Relaxed surfaces of Ca2GaPN4 (I-4)

Miller indices refer to the conventional cell with roughly a = 5.3 Å, c = 7.1 Å. A slab's termination, or an adsorbate's site, needn't be the most stable one. Unless it was free, the lattice is the bulk crystal's, which may come from another functional.

A (101) slab (12 Ca, 6 Ga, 24 N and 6 P atoms), relaxed in r2SCAN with the first 18 atoms held:
48
Lattice="5.3255 0 0 0 8.7835 0 0 0 27.725" pbc="T T F"
Ca 0 2.551 11.745
Ca 2.663 6.943 11.745
N 1.491 0.772 12.692
N 4.154 5.164 12.692
Ga 2.663 3.94 12.804
Ga 0 8.332 12.804
N 3.494 2.316 13.441
N 0.831 6.708 13.441
P 2.663 0.937 13.863
P 0 5.329 13.863
N 1.172 4.156 14.014
N 3.834 8.548 14.014
Ca 0 2.326 14.921
Ca 2.663 6.717 14.921
N 1.832 0.895 15.304
N 4.495 5.287 15.304
Ca 2.663 3.714 15.98
Ca 0 8.106 15.98
Ca 2.803 1.783 7.809
N 1.806 3.928 8.239
N 4.036 8.689 8.431
Ga 2.814 7.318 8.825
Ga 0.341 3.03 8.919
N 0.891 1.271 9.228
P 5.31 8.688 9.528
N 3.956 3.113 9.614
P 2.718 4.259 9.569
N 3.368 5.735 9.602
N 1.119 7.494 9.56
Ca 0.052 5.691 10.657
Ca 2.701 1.293 10.817
N 1.806 3.918 10.932
N 4.529 8.563 11.003
N 1.47 6.289 16.814
N 4.049 1.945 17.022
Ga 5.283 5.132 17.017
Ga 2.67 0.561 17.065
N 0.862 3.463 17.459
N 3.537 7.715 17.615
N 1.082 0.879 18.065
P 0.037 2.158 18.066
P 2.556 6.404 18.109
N 3.675 5.122 18.189
Ca 2.713 2.853 18.986
Ca 0.01 8.158 19.318
N 1.644 6.429 19.464
N 4.891 2.422 19.602
Ca 0.027 4.701 19.777

A (100) slab (8 Ca, 4 Ga, 16 N and 4 P atoms), relaxed in r2SCAN with the first 12 atoms held:
32
Lattice="5.3255 0 0 0 6.9848 0 0 0 25.3515" pbc="T T F"
Ca 0 0 11.344
Ca 2.663 1.746 11.344
Ga 0 3.492 11.344
P 2.663 5.239 11.344
N 3.834 4.398 12.175
N 1.832 6.079 12.516
N 0.831 2.587 12.836
N 4.154 0.906 13.176
Ga 2.663 0 14.007
P 0 1.746 14.007
Ca 2.663 3.492 14.007
Ca 0 5.239 14.007
N 4.563 0.702 7.856
N 0.394 3.261 7.943
Ca 2.657 3.251 8.546
Ca 0.206 5.477 8.576
P 0.063 1.878 8.681
Ga 3.08 0.309 8.869
N 1.454 1.086 9.332
N 4.494 2.183 10.081
N 3.552 5.991 10.132
N 1.52 4.386 10.485
N 1.143 0.894 14.867
N 4.436 2.499 15.219
N 3.495 5.675 15.271
N 1.208 4.579 16.02
Ga 4.908 3.801 16.483
P 2.6 5.37 16.671
Ca 2.457 1.985 16.775
Ca 0.006 6.743 16.805
N 2.268 6.753 17.408
N 3.426 4.194 17.496

A (101) slab (6 Ca, 3 Ga, 12 N and 3 P atoms), relaxed in r2SCAN with the first 8 atoms held:
24
Lattice="5.1359 0 0 2.3748 4.5539 0 0 0 27.0489" pbc="T T F"
Ca 5.329 3.231 11.745
N 3.702 0.875 12.692
Ga 0.386 0.234 12.804
N 1.344 1.787 13.441
P 2.954 1.791 13.863
N 3.349 3.401 14.014
Ca 5.522 3.348 14.921
N 3.421 1.102 15.304
Ca 2.404 1.342 7.699
Ga 5.101 3.02 8.531
N 3.21 3.379 8.501
N 5.835 1.481 9.41
N 6.025 4.481 9.404
P 2.542 4.469 9.573
Ca 2.668 1.62 10.759
N 3.076 3.972 11.057
Ca 0.554 0.321 16.084
N 1.356 2.427 16.918
Ga 3.196 1.878 17.115
N 4.15 3.5 17.566
P 5.734 3.401 18.037
N 3.946 0.388 18.054
Ca 0.662 0.261 19.36
N 6.145 2.689 19.435

A (211) slab (10 Ca, 5 Ga, 20 N and 5 P atoms), relaxed in r2SCAN with the first 14 atoms held:
40
Lattice="5.1359 0 0 1.9886 8.5554 0 0 0 26.0963" pbc="T T F"
N 3.034 1.174 11.044
N 2.963 3.81 11.061
Ca 0.193 0.187 11.26
Ca 5.136 3.315 11.824
N 3.333 6.648 12.018
P 4.943 6.443 12.387
Ga 2.761 1.016 12.951
N 0.941 1.628 13.171
N 5.409 5.131 13.299
N 5.338 7.767 13.315
Ca 2.568 4.144 13.514
Ca 2.375 7.272 14.078
N 3.719 2.05 14.273
P 5.329 1.844 14.641
N 5.709 6.559 7.657
P 1.911 6.919 8.302
N 3.334 2.479 8.655
Ca 4.785 4.611 8.692
Ga 4.934 1.615 8.755
N 2.277 8.408 8.822
N 2.983 5.953 8.931
Ca 4.604 7.859 9.312
N 0.948 2.593 9.833
P 2.585 2.504 10.112
Ga 2.382 5.586 10.744
N 5.713 6.262 10.924
Ga 5.112 4.952 15.178
N 0.755 0.55 15.533
N 3.295 5.573 15.462
N 5.717 3.15 15.616
Ca 4.767 7.877 15.753
Ca 2.819 2.452 16.432
N 6.045 5.957 16.672
P 2.563 5.679 16.975
Ga 0.164 0.072 17.237
N 3.629 0.614 17.723
Ca 5.448 3.904 17.822
N 3.096 7.066 17.775
N 2.798 4.338 17.862
Ca 5.194 7.214 18.672

A (110) slab (6 Ca, 3 Ga, 12 N and 3 P atoms), relaxed in r2SCAN with the first 8 atoms held:
24
Lattice="5.1359 0 0 -0.3862 5.1214 0 0 0 25.1421" pbc="T T F"
N 0.958 0.346 11.276
P 2.568 0 11.517
Ca -0.193 2.561 11.517
N 2.648 3.542 11.758
N 2.963 0.78 12.933
Ca 0 0 13.4
Ga 2.375 2.561 13.4
N 0.555 3.013 13.866
N 3.311 2.572 7.432
Ca 2.719 0.177 7.579
N 0.39 0.945 7.972
P 4.729 2.333 8.054
N 0.116 3.297 9.218
Ca 2.309 2.573 9.652
Ga 4.75 5.101 9.683
N 3.282 0.408 9.996
N 3.343 2.917 15.057
P -0.184 2.558 15.299
Ca 1.989 4.977 15.422
N 0.243 0.979 15.473
N 0.353 3.386 16.612
Ga 4.477 4.989 16.939
Ca 2.519 2.623 17.459
N 3.181 0.095 17.56
